Relaxed structures: Ba2LuWO6

In Ba2LuWO6, one Lu atom in 4 was replaced by Sr or Y. All runs used one cell of 40 atoms, in which the atoms and the lattice relaxed.

Ba2LuWO6 (Fm-3m), relaxed in HSE06:
{"group": "Fm-3m", "cell": {"a": 8.317}, "sites": [["Ba", "8c", 0.25, 0.25, 0.25], ["Lu", "4a", 0, 0, 0], ["O", "24e", 0, 0, 0.2646], ["W", "4b", 0, 0, 0.5]]}

Sr substituting for Lu in Ba2LuWO6 (Fm-3m), 1 in 4, relaxed in r2SCAN:
40
Lattice="0.0001 -0.0086 8.3985 5.9325 -5.9274 0.0061 5.9364 5.9313 -0.006" pbc="T T T"
O 4.496 -1.683 0.018
O 4.252 1.435 0.009
O 10.089 1.512 0.141
O 4.428 4.145 0.11
O 8.806 -3.022 1.987
O 8.8 3.054 1.98
Ba 5.937 -2.949 2.109
Ba 3.011 -0.011 2.113
Ba 8.865 -0.016 2.123
Ba 5.942 2.931 2.13
O 5.963 -0.009 2.212
O 0.2 -0.028 2.323
O 4.554 -4.505 4.06
O 10.449 -1.393 4.081
Lu 2.969 -2.97 4.196
O 4.52 -1.386 4.179
O 7.319 -1.419 4.215
W 0.003 -0.007 4.193
W 5.937 -0.005 4.193
O 4.556 1.41 4.17
O 7.354 1.377 4.206
Lu 2.971 2.959 4.19
O 1.425 1.384 4.305
O 7.321 4.496 4.326
O 11.675 0.019 6.062
O 5.912 0 6.174
Ba 5.932 -2.94 6.256
Ba 3.009 0.007 6.262
Ba 8.864 0.001 6.273
Ba 5.938 2.94 6.276
O 3.074 -3.063 6.405
O 3.069 3.012 6.399
O 1.786 -1.521 8.244
O 7.446 -4.154 8.276
W 2.969 -2.975 8.395
O 7.623 -1.444 8.376
Sr 0.003 -0.011 8.392
Lu 5.937 -0.009 8.392
O 7.378 1.674 8.367
W 2.971 2.955 8.389

Sr substituting for Lu in Ba2LuWO6 (Fm-3m), 1 in 4, relaxed in PBEsol:
40
Lattice="0.0012 -0.0168 8.3454 5.8966 -5.8859 0.0127 5.9028 5.8921 -0.011" pbc="T T T"
O 4.506 -1.708 0.037
O 4.185 1.384 0.013
O 9.992 1.461 0.217
O 4.454 4.075 0.164
O 8.706 -3.028 1.977
O 8.696 3.081 1.965
Ba 5.903 -2.938 2.093
Ba 3.012 -0.017 2.099
Ba 8.8 -0.031 2.125
Ba 5.914 2.905 2.132
O 5.941 -0.01 2.192
O 0.3 -0.044 2.304
O 4.537 -4.469 3.967
O 10.384 -1.381 3.999
O 4.483 -1.379 4.144
O 4.532 1.41 4.136
Lu 2.952 -2.954 4.172
O 7.274 -1.425 4.198
W 0.003 -0.011 4.166
W 5.903 -0.008 4.167
O 7.323 1.364 4.19
Lu 2.955 2.935 4.161
O 1.422 1.366 4.335
O 7.269 4.454 4.367
O 11.506 0.029 6.03
O 5.865 -0.005 6.142
Ba 5.892 -2.92 6.202
Ba 3.006 0.016 6.209
Ba 8.794 0.002 6.235
Ba 5.903 2.923 6.24
O 3.11 -3.096 6.369
O 3.1 3.013 6.356
O 1.814 -1.476 8.117
O 7.353 -4.09 8.169
W 2.952 -2.962 8.345
O 7.622 -1.399 8.321
Sr 0.004 -0.019 8.339
Lu 5.904 -0.016 8.34
O 7.3 1.693 8.297
W 2.955 2.927 8.333

Sr substituting for Lu in Ba2LuWO6 (Fm-3m), 1 in 4, relaxed in HSE06:
40
Lattice="0.0013 -0.0093 8.3884 5.9271 -5.9215 0.0075 5.9303 5.9247 -0.0056" pbc="T T T"
O 4.504 -1.699 0.026
O 4.228 1.42 0.01
O 4.432 4.119 0.135
O 10.06 1.505 0.173
O 8.776 -3.035 1.981
O 8.769 3.072 1.974
Ba 5.932 -2.944 2.109
Ba 3.02 -0.012 2.112
Ba 8.849 -0.022 2.131
Ba 5.94 2.921 2.136
O 5.96 -0.007 2.221
O 0.242 -0.029 2.33
O 4.555 -4.502 4.024
O 10.442 -1.389 4.048
Lu 2.967 -2.968 4.191
O 4.523 -1.377 4.172
O 7.304 -1.412 4.212
W 0.003 -0.007 4.188
W 5.932 -0.005 4.188
O 4.56 1.402 4.165
O 7.341 1.366 4.205
Lu 2.969 2.955 4.185
O 1.422 1.378 4.329
O 7.309 4.492 4.353
O 11.622 0.019 6.047
Ba 5.924 -2.932 6.241
Ba 3.015 0.012 6.246
O 5.905 -0.003 6.156
Ba 8.845 0.001 6.265
Ba 5.932 2.933 6.267
O 3.095 -3.082 6.403
O 3.088 3.024 6.396
O 7.432 -4.129 8.242
O 1.805 -1.516 8.204
W 2.968 -2.972 8.386
O 7.636 -1.43 8.367
Sr 0.004 -0.012 8.382
Lu 5.933 -0.01 8.383
O 7.361 1.688 8.351
W 2.969 2.951 8.379

Y substituting for Lu in Ba2LuWO6 (Fm-3m), 1 in 4, relaxed in r2SCAN:
{"group": "Pm-3m", "cell": {"a": 8.344}, "sites": [["Ba", "8g", 0.2509, 0.2509, 0.2509], ["Lu", "3c", 0, 0.5, 0.5], ["O", "6e", 0, 0, 0.2663], ["O", "6f", 0.2637, 0.5, 0.5], ["O", "12h", 0, 0.2364, 0.5], ["W", "1b", 0.5, 0.5, 0.5], ["W", "3d", 0, 0, 0.5], ["Y", "1a", 0, 0, 0]]}

Y substituting for Lu in Ba2LuWO6 (Fm-3m), 1 in 4, relaxed in PBEsol:
{"group": "Pm-3m", "cell": {"a": 8.297}, "sites": [["Ba", "8g", 0.2508, 0.2508, 0.2508], ["Lu", "3c", 0, 0.5, 0.5], ["O", "6e", 0, 0, 0.2656], ["O", "6f", 0.2632, 0.5, 0.5], ["O", "12h", 0, 0.2369, 0.5], ["W", "1b", 0.5, 0.5, 0.5], ["W", "3d", 0, 0, 0.5], ["Y", "1a", 0, 0, 0]]}

Y substituting for Lu in Ba2LuWO6 (Fm-3m), 1 in 4, relaxed in HSE06:
{"group": "Pm-3m", "cell": {"a": 8.333}, "sites": [["Ba", "8g", 0.2508, 0.2508, 0.2508], ["Lu", "3c", 0, 0.5, 0.5], ["O", "6e", 0, 0, 0.2667], ["O", "6f", 0.2646, 0.5, 0.5], ["O", "12h", 0, 0.2355, 0.5], ["W", "1b", 0.5, 0.5, 0.5], ["W", "3d", 0, 0, 0.5], ["Y", "1a", 0, 0, 0]]}
